Relaxed structures: F-43m ZnSe(111)A on P-3m1 SnSe2(0001)

4 cells of ZnSe(111)A on 4 of SnSe2(0001), with [1-10] along [11-20]; the film is strained by −3.9% and −3.9% in the plane and +2.5% along its normal. The learned potential PET-MAD placed the film on the substrate, for up to three pairs of terminations. DFT then relaxed up to 6 Å on each side of the interface, with the rest of the substrate held and the rest of the film rigid, and the same atoms of each slab alone.

The interface (60 Se, 16 Sn and 28 Zn atoms), relaxed in r2SCAN+rVV10:
104
Lattice="7.669 0 0 -3.8345 6.6416 0 0 0 60.48" pbc="T T F"
Se 1.925 1.112 7.231
Se 5.759 1.112 7.231
Se 0.008 4.433 7.231
Se 3.842 4.433 7.231
Sn 0.008 0.003 8.799
Sn 3.842 0.003 8.799
Sn -1.909 3.324 8.799
Sn 1.925 3.324 8.799
Se 0.005 2.217 10.372
Se 3.839 2.217 10.372
Se -1.912 5.537 10.372
Se 1.922 5.537 10.372
Se 1.917 1.107 13.405
Se 5.752 1.107 13.405
Se 0 4.428 13.405
Se 3.835 4.428 13.405
Sn 0 0 14.981
Sn 3.834 0 14.981
Sn -1.917 3.321 14.981
Sn 1.917 3.321 14.981
Se 0 2.214 16.556
Se 3.835 2.214 16.556
Se -1.917 5.535 16.556
Se 1.917 5.535 16.556
Se 1.917 1.107 19.625
Se 5.752 1.107 19.625
Se 0 4.428 19.625
Se 3.835 4.428 19.625
Sn 0 0 21.201
Sn 3.834 0 21.201
Sn -1.917 3.321 21.201
Sn 1.917 3.321 21.201
Se 0 2.214 22.777
Se 3.835 2.214 22.777
Se -1.917 5.535 22.777
Se 1.917 5.535 22.777
Se 1.909 1.109 25.837
Se 5.744 1.117 25.787
Se -0.014 4.426 25.787
Se 3.834 4.426 25.786
Sn 5.748 3.32 27.347
Sn 1.914 3.353 27.364
Sn 0.024 6.625 27.365
Sn 3.803 6.624 27.364
Se -0.004 2.214 28.945
Se 3.837 2.214 28.946
Se -1.918 5.529 28.946
Se 1.917 5.533 28.968
Zn -0.116 2.281 31.638
Zn 3.955 2.283 31.645
Zn -1.917 5.396 31.645
Se 5.752 0.856 32.075
Se 0.218 4.553 32.075
Se 3.615 4.555 32.076
Se 1.916 1.107 32.152
Zn 5.755 1.104 34.474
Zn 0.004 4.426 34.473
Zn 3.838 4.425 34.473
Zn 1.92 1.104 34.587
Se -1.914 3.318 35.428
Se 1.92 3.334 35.459
Se 0.016 6.632 35.459
Se 3.823 6.631 35.459
Zn -1.912 3.318 37.871
Zn 1.922 3.318 37.871
Zn -3.83 6.639 37.871
Zn 0.005 6.639 37.871
Se 0.005 2.211 38.779
Se 3.839 2.211 38.779
Se -1.913 5.532 38.779
Se 1.922 5.532 38.779
Zn 0.005 2.211 41.213
Zn 3.839 2.211 41.213
Zn -1.913 5.532 41.213
Zn 1.922 5.532 41.213
Se 1.922 1.104 42.121
Se 5.756 1.104 42.121
Se 0.005 4.425 42.121
Se 3.839 4.425 42.121
Zn 1.922 1.104 44.554
Zn 5.756 1.104 44.554
Zn 0.005 4.425 44.554
Zn 3.839 4.425 44.554
Se -1.912 3.318 45.463
Se 1.922 3.318 45.463
Se -3.83 6.639 45.463
Se 0.005 6.639 45.463
Zn -1.912 3.318 47.896
Zn 1.922 3.318 47.896
Zn -3.83 6.639 47.896
Zn 0.005 6.639 47.896
Se 0.004 2.21 48.582
Se 3.84 2.214 48.866
Se -1.916 5.529 48.868
Se 1.925 5.53 48.866
Zn 0.006 2.198 50.869
Zn 3.844 2.367 51.354
Zn 2.063 5.447 51.353
Zn -2.047 5.451 51.359
Se 1.887 1.126 52.176
Se 5.8 1.123 52.173
Se 0.006 4.369 52.169
Se 3.839 4.42 52.507
Zn 0.009 2.207 53.266

The strained slab of F-43m ZnSe(111)A alone (28 Se and 28 Zn atoms), relaxed in r2SCAN+rVV10:
56
Lattice="7.669 0 0 -3.8345 6.6416 0 0 0 34.56" pbc="T T F"
Zn -0.153 2.303 6.635
Zn 3.986 2.307 6.635
Zn -1.922 5.362 6.632
Se 5.749 0.831 6.715
Se 0.238 4.569 6.717
Se 3.587 4.572 6.715
Se 1.917 1.11 6.773
Zn 1.923 1.107 9.243
Zn 5.757 1.092 9.151
Zn 0.018 4.436 9.153
Zn 3.826 4.436 9.15
Se -1.913 3.321 10.074
Se 1.922 3.33 10.115
Se 0.013 6.638 10.116
Se 3.832 6.638 10.114
Zn -1.908 3.318 12.533
Zn 1.926 3.318 12.533
Zn -3.826 6.638 12.533
Zn 0.009 6.638 12.533
Se 0.009 2.211 13.441
Se 3.844 2.211 13.441
Se -1.908 5.532 13.441
Se 1.926 5.532 13.441
Zn 0.009 2.211 15.874
Zn 3.843 2.211 15.874
Zn -1.908 5.531 15.874
Zn 1.926 5.531 15.874
Se 1.926 1.104 16.782
Se 5.761 1.104 16.782
Se 0.009 4.425 16.782
Se 3.844 4.425 16.782
Zn 1.926 1.104 19.216
Zn 5.761 1.104 19.216
Zn 0.009 4.425 19.216
Zn 3.844 4.425 19.216
Se -1.908 3.318 20.124
Se 1.926 3.318 20.124
Se -3.825 6.639 20.124
Se 0.009 6.639 20.124
Zn -1.908 3.318 22.557
Zn 1.926 3.318 22.557
Zn -3.826 6.638 22.557
Zn 0.009 6.638 22.557
Se 0.008 2.21 23.243
Se 3.844 2.214 23.527
Se -1.912 5.528 23.53
Se 1.93 5.53 23.527
Zn 0.01 2.198 25.531
Zn 3.848 2.367 26.015
Zn 2.067 5.447 26.015
Zn -2.043 5.451 26.02
Se 1.891 1.126 26.837
Se 5.804 1.123 26.834
Se 0.01 4.369 26.831
Se 3.843 4.419 27.168
Zn 0.013 2.207 27.928

The interface (60 Se, 16 Sn and 28 Zn atoms), relaxed in r2SCAN+rVV10:
104
Lattice="7.669 0 0 -3.8345 6.6416 0 0 0 60.48" pbc="T T F"
Se 1.925 1.112 6.64
Se 5.759 1.112 6.64
Se 0.008 4.433 6.64
Se 3.842 4.433 6.64
Sn 0.008 0.003 8.207
Sn 3.842 0.003 8.207
Sn -1.909 3.324 8.207
Sn 1.925 3.324 8.207
Se 0.005 2.217 9.781
Se 3.839 2.217 9.781
Se -1.912 5.537 9.781
Se 1.922 5.537 9.781
Se 1.917 1.107 12.814
Se 5.752 1.107 12.814
Se 0 4.428 12.814
Se 3.835 4.428 12.814
Sn 0 0 14.389
Sn 3.834 0 14.389
Sn -1.917 3.321 14.389
Sn 1.917 3.321 14.389
Se 0 2.214 15.965
Se 3.835 2.214 15.965
Se -1.917 5.535 15.965
Se 1.917 5.535 15.965
Se 1.917 1.107 19.034
Se 5.752 1.107 19.034
Se 0 4.428 19.034
Se 3.835 4.428 19.034
Sn 0 0 20.61
Sn 3.834 0 20.61
Sn -1.917 3.321 20.61
Sn 1.917 3.321 20.61
Se 0 2.214 22.185
Se 3.835 2.214 22.185
Se -1.917 5.535 22.185
Se 1.917 5.535 22.185
Se 1.872 1.121 25.2
Se 5.772 1.121 25.198
Se -0.013 4.385 25.199
Se 3.821 4.423 25.237
Sn -0.014 6.637 26.715
Sn 1.901 3.315 26.802
Sn 5.74 3.314 26.8
Sn 3.821 6.639 26.801
Se 3.821 2.162 28.337
Se -1.892 5.552 28.338
Se 1.86 5.555 28.337
Se -0.014 2.209 28.391
Se 3.79 4.422 30.944
Zn 3.788 2.571 32.619
Zn -2.279 5.347 32.621
Zn 2.187 5.347 32.62
Zn -0.048 2.209 33.217
Se 1.97 1.043 33.431
Se 5.604 1.043 33.431
Se -0.046 4.538 33.431
Se 3.788 4.421 34.17
Zn 1.892 1.087 35.982
Zn 5.681 1.087 35.982
Zn -0.047 4.447 35.982
Zn 3.787 4.421 36.449
Se 1.87 3.314 37.013
Se 5.704 3.314 37.013
Se -0.048 6.635 37.013
Se 3.787 6.635 37.013
Zn 1.87 3.314 39.446
Zn 5.704 3.314 39.446
Zn -0.048 6.634 39.446
Zn 3.787 6.634 39.446
Se -0.048 2.207 40.354
Se 3.787 2.207 40.354
Se -1.965 5.528 40.354
Se 1.87 5.528 40.354
Zn -0.048 2.207 42.787
Zn 3.787 2.207 42.787
Zn -1.965 5.527 42.787
Zn 1.87 5.527 42.787
Se 1.87 1.1 43.696
Se 5.704 1.1 43.696
Se -0.048 4.421 43.696
Se 3.787 4.421 43.696
Zn 1.87 1.1 46.129
Zn 5.704 1.1 46.129
Zn -0.048 4.421 46.129
Zn 3.787 4.421 46.129
Se 1.87 3.314 47.037
Se 5.704 3.314 47.037
Se -0.048 6.635 47.037
Se 3.787 6.635 47.037
Zn 1.869 3.313 49.47
Zn 5.705 3.331 49.463
Zn -0.06 6.625 49.464
Zn 3.806 6.623 49.463
Se -0.064 2.195 50.387
Se 3.803 2.196 50.386
Se -1.962 5.526 50.361
Se 1.873 5.545 50.389
Zn 0.327 2.419 52.759
Zn 3.422 2.417 52.761
Zn 1.876 5.101 52.761
Zn -1.957 5.528 52.792
Se 1.873 1.045 53.863
Se -0.085 4.446 53.86
Se 3.841 4.445 53.857

The strained slab of F-43m ZnSe(111)A alone (28 Se and 28 Zn atoms), relaxed in r2SCAN+rVV10:
56
Lattice="7.669 0 0 -3.8345 6.6416 0 0 0 36" pbc="T T F"
Se 3.784 6.638 6.533
Zn -0.049 1.978 8.079
Zn -2.171 5.648 8.082
Zn 2.067 5.651 8.084
Se -0.053 4.423 8.67
Zn 3.783 2.214 9.095
Se 1.816 1.076 9.388
Se 5.751 1.078 9.385
Se 3.782 4.486 9.39
Zn -0.048 4.42 11.504
Zn 1.869 1.099 11.775
Zn 5.704 1.099 11.772
Zn 3.787 4.42 11.775
Se 1.869 3.313 12.616
Se 5.704 3.313 12.616
Se -0.048 6.634 12.616
Se 3.786 6.634 12.616
Zn 1.869 3.313 15.049
Zn 5.704 3.313 15.049
Zn -0.048 6.633 15.049
Zn 3.786 6.633 15.049
Se -0.048 2.206 15.958
Se 3.786 2.206 15.958
Se -1.965 5.527 15.958
Se 1.869 5.527 15.958
Zn -0.048 2.206 18.391
Zn 3.786 2.206 18.391
Zn -1.965 5.527 18.391
Zn 1.869 5.527 18.391
Se 1.869 1.099 19.299
Se 5.704 1.099 19.299
Se -0.048 4.42 19.299
Se 3.786 4.42 19.299
Zn 1.869 1.099 21.732
Zn 5.704 1.099 21.732
Zn -0.048 4.42 21.732
Zn 3.786 4.42 21.732
Se 1.869 3.313 22.641
Se 5.704 3.313 22.641
Se -0.048 6.634 22.641
Se 3.786 6.634 22.641
Zn 1.869 3.312 25.074
Zn 5.704 3.33 25.067
Zn -0.061 6.624 25.067
Zn 3.805 6.622 25.066
Se -0.064 2.194 25.991
Se 3.803 2.196 25.99
Se -1.962 5.525 25.965
Se 1.872 5.544 25.992
Zn 0.326 2.418 28.362
Zn 3.421 2.416 28.365
Zn 1.876 5.1 28.364
Zn -1.957 5.527 28.396
Se 1.873 1.044 29.467
Se -0.086 4.445 29.463
Se 3.84 4.444 29.461
